Relaxed structures from a DFT study of O on N's site in a stack of monoclinic ZrO2(010) between TiN(001) electrodes with 5.5 more O per nm²

They can include metastable forms and reference structures, such as a clean host or a free molecule. Learned potentials proposed many of the starting structures, and made any amorphous part.

A periodic cell (N59O125Ti60Zr56), relaxed in r2SCAN:
300
Lattice="10.6607 0 0 3.6445 10.1684 0 0.5174 -0.2549 30.6042" pbc="T T T"
Ti 5.841 7.704 0.014
N 11.252 2.257 0.122
N 11.965 6.401 0.146
Ti 9.875 6.66 0.064
N 6.127 9.846 0.115
N 8.94 0.42 0.202
N 4.843 1.315 0.155
N 7.218 3.036 0.166
N 3.056 3.892 0.202
N 5.414 5.624 0.201
N 7.848 7.239 0.238
N 3.683 8.139 0.2
N 10.231 8.943 0.232
N 9.572 4.697 0.257
Ti 11.33 2.153 2.144
N 0.368 0.083 2.229
Ti 8.984 0.497 2.201
N 6.889 0.919 2.204
Ti 4.801 1.345 2.189
N 2.74 1.763 2.203
N 9.267 2.591 2.206
Ti 7.211 3.023 2.226
N 5.123 3.469 2.178
Ti 3.044 3.834 2.232
N 11.66 4.291 2.179
N 7.503 5.141 2.232
N 3.374 6.022 2.194
N 9.908 6.821 2.22
N 5.766 7.719 2.202
Ti 3.694 8.189 2.223
N 12.284 8.539 2.201
N 8.155 9.387 2.172
Ti 6.061 9.885 2.184
Ti 9.588 4.669 2.258
Ti 5.427 5.581 2.263
Ti 11.975 6.415 2.256
Ti 7.84 7.253 2.286
Ti 10.234 8.98 2.266
N 4.814 1.339 4.319
Ti 2.745 1.753 4.337
N 11.345 2.183 4.324
Ti 9.282 2.595 4.347
N 7.207 3.029 4.328
Ti 5.122 3.449 4.336
N 3.06 3.877 4.334
Ti 11.671 4.277 4.314
N 5.444 5.586 4.347
Ti 3.373 6.007 4.316
N 11.974 6.413 4.337
Ti 9.907 6.828 4.345
Ti 5.749 7.718 4.325
N 3.689 8.133 4.348
N 10.213 8.963 4.346
Ti 8.144 9.409 4.294
N 6.074 9.822 4.323
Ti 0.358 0.091 4.38
N 8.956 0.499 4.35
Ti 6.892 0.92 4.353
N 9.591 4.71 4.354
Ti 7.511 5.135 4.353
N 7.829 7.27 4.364
Ti 12.289 8.554 4.363
Ti 4.801 1.292 6.434
Ti 7.233 3.025 6.417
Ti 3.054 3.883 6.444
Ti 11.986 6.395 6.418
Ti 7.817 7.304 6.401
Ti 3.69 8.111 6.443
Ti 10.185 8.977 6.446
N 0.344 0.079 6.515
Ti 8.954 0.538 6.463
N 6.889 0.919 6.487
N 2.756 1.756 6.457
Ti 11.351 2.201 6.482
N 9.285 2.601 6.491
N 5.142 3.45 6.459
N 11.669 4.297 6.503
Ti 9.604 4.68 6.456
N 7.523 5.154 6.473
Ti 5.435 5.623 6.452
N 3.376 6.008 6.5
N 9.893 6.833 6.499
N 5.75 7.709 6.501
N 12.28 8.56 6.501
N 8.136 9.384 6.465
Ti 6.078 9.811 6.472
N 4.859 1.35 8.425
N 3.122 3.84 8.443
N 5.49 5.548 8.427
N 11.943 6.473 8.428
N 5.989 9.811 8.442
N 11.397 2.167 8.481
N 7.226 3.039 8.527
N 9.572 4.693 8.469
O 7.847 7.318 8.474
N 10.183 8.957 8.467
N 8.931 0.551 8.604
Ti 5.138 3.451 8.582
N 3.674 8.121 8.6
Ti 0.317 0.157 8.741
Ti 6.894 0.958 8.683
Ti 7.457 5.055 8.713
Ti 10 6.749 8.663
Ti 12.256 8.537 8.684
Ti 5.641 7.796 8.797
Ti 3.319 5.976 8.915
Ti 2.86 1.67 9.012
Ti 11.752 4.238 8.958
Ti 8.235 9.345 9.047
Ti 9.334 2.686 9.069
O 3.67 0.429 10.306
O 2.081 5.171 10.334
O 5.087 3.376 10.53
O 10.652 3.567 10.481
O 7.477 5.088 10.533
O 10.13 6.274 10.51
O 6.101 8.103 10.518
O 10.73 0.555 10.634
O 6.796 0.825 10.605
O 4.322 6.101 10.576
O 12.007 8.595 10.575
O 2.449 2.535 10.669
O 8.88 8.654 10.709
O 8.549 2.527 10.952
Zr 8.777 0.289 11.506
Zr 3.53 4.409 11.546
Zr 9.126 4.65 11.569
Zr 6.407 2.504 11.871
Zr 11.536 2.166 11.97
Zr 10.592 7.609 11.984
Zr 7.83 9.799 12.001
Zr 5.23 7.204 12.124
O 4.895 1.297 12.832
O 9.089 6.289 12.836
O 3.648 6.068 12.926
O 10.049 1.101 12.997
O 12.049 8.885 13.048
O 2.17 0.951 13.101
O 2.264 3.574 13.069
O 10.338 3.638 13.106
O 4.985 3.701 13.121
O 7.666 3.717 13.099
O 4.152 8.585 13.139
O 7.472 1.122 13.156
O 6.731 8.589 13.169
O 9.395 8.826 13.229
O 11.63 6.34 13.298
O 6.383 6.164 13.393
Zr 13.305 7.409 14.081
Zr 3.586 2.298 14.15
Zr 8.922 2.345 14.189
Zr 8.03 7.303 14.233
Zr 6.218 4.545 14.628
Zr 11.571 4.641 14.581
Zr 5.341 9.624 14.574
Zr 10.738 9.713 14.638
O 3.436 0.572 15.279
O 8.718 0.659 15.405
O 2.529 5.722 15.359
O 7.889 5.661 15.411
O 2.135 3.204 15.679
O 4.781 3.197 15.667
O 7.463 3.174 15.729
O 10.148 3.248 15.668
O 3.899 8.303 15.669
O 6.563 8.29 15.738
O 9.252 8.291 15.712
O 11.905 8.321 15.694
O 0.772 0.633 15.971
O 6.066 0.642 15.998
O 5.241 5.682 16.042
O 10.568 5.717 16.012
Zr 3.538 4.613 16.752
Zr 8.903 4.587 16.808
Zr 8.017 9.679 16.767
Zr 13.371 9.685 16.764
Zr 6.178 2.312 17.228
Zr 11.53 2.315 17.199
Zr 5.316 7.393 17.219
Zr 10.658 7.406 17.215
O 4.456 1.231 17.915
O 9.819 1.239 17.926
O 3.601 6.318 17.923
O 8.957 6.313 17.941
O 2.29 3.7 18.248
O 12.103 8.786 18.249
O 4.958 3.703 18.328
O 7.627 3.697 18.283
O 10.301 3.704 18.325
O 4.106 8.796 18.328
O 6.771 8.782 18.268
O 9.435 8.796 18.335
O 1.804 1.225 18.651
O 7.127 1.226 18.667
O 6.269 6.314 18.68
O 11.603 6.318 18.677
Zr 3.518 2.315 19.377
Zr 8.86 2.303 19.383
Zr 7.998 7.396 19.387
Zr 13.33 7.401 19.383
Zr 6.231 4.594 19.83
Zr 11.561 4.6 19.822
Zr 5.379 9.68 19.826
Zr 10.705 9.676 19.827
O 3.465 0.587 20.522
O 8.792 0.587 20.525
O 2.635 5.668 20.521
O 7.961 5.666 20.527
O 2.128 3.205 20.931
O 4.793 3.199 20.871
O 10.117 3.206 20.864
O 3.944 8.284 20.873
O 6.603 8.285 20.94
O 9.271 8.281 20.876
O 11.936 8.284 20.929
O 7.461 3.206 20.964
O 0.779 0.6 21.264
O 6.134 0.582 21.289
O 5.303 5.663 21.304
O 10.623 5.666 21.295
Zr 3.572 4.587 21.995
Zr 8.899 4.586 22.009
Zr 8.039 9.67 21.994
Zr 13.382 9.679 21.987
Zr 6.188 2.319 22.436
Zr 11.51 2.333 22.425
Zr 5.342 7.387 22.448
Zr 10.663 7.394 22.425
O 4.482 1.214 23.138
O 3.613 6.304 23.147
O 8.934 6.316 23.143
O 9.798 1.222 23.178
O 2.303 3.717 23.487
O 7.653 3.705 23.542
O 10.308 3.715 23.532
O 4.089 8.771 23.522
O 6.763 8.764 23.482
O 9.428 8.777 23.532
O 12.092 8.789 23.464
O 4.978 3.695 23.553
O 1.819 1.227 23.806
O 7.152 1.259 23.881
O 6.262 6.293 23.93
O 11.625 6.308 23.878
Zr 3.519 2.301 24.58
Zr 8.889 2.325 24.64
Zr 7.971 7.362 24.608
Zr 13.305 7.369 24.587
Zr 5.312 9.721 25.015
Zr 10.677 9.708 24.974
Zr 6.273 4.559 25.103
Zr 11.598 4.617 25.078
O 3.337 0.608 25.733
O 7.921 5.713 25.831
O 8.642 0.693 25.876
O 2.617 5.68 25.874
O 3.843 8.298 26.049
O 4.829 3.128 26.083
O 2.187 3.168 26.136
O 10.213 3.274 26.053
O 9.201 8.282 26.09
O 11.888 8.379 26.089
O 6.492 8.337 26.187
O 5.881 0.536 26.34
O 11.248 0.669 26.311
O 7.523 3.234 26.308
O 10.569 5.834 26.409
O 5.197 5.601 26.468
Zr 7.897 9.652 27.209
Zr 13.316 9.671 27.241
Zr 3.609 4.419 27.278
Zr 9.079 4.667 27.274
Zr 5.123 7.335 27.526
Zr 6.214 2.113 27.559
Zr 11.562 2.252 27.636
Zr 10.587 7.641 27.595
O 4.433 1.134 28.378
O 4.206 8.924 28.467
O 10.033 3.311 28.583
O 2.062 3.788 28.633
O 12.261 8.382 28.642
O 2.086 0.81 28.67
O 7.439 0.961 28.692
O 10.211 0.978 28.697
O 5.284 3.512 28.711
O 3.899 5.991 28.67
O 9.147 8.786 28.672
O 7.775 4.831 28.774
O 10.148 6.162 28.822
O 6.578 7.607 28.799
Ti 0.761 -0.114 29.964
Ti 3.361 1.233 30.054
Ti 9.802 2.397 30.26
Ti 7.392 0.766 30.488
Ti 12.303 4.013 30.524
Ti 7.965 4.888 30.533
Ti 12.685 8.3 30.549
Ti 5.524 3.336 30.581
Ti 3.891 5.897 30.575
Ti 8.813 9.015 30.59
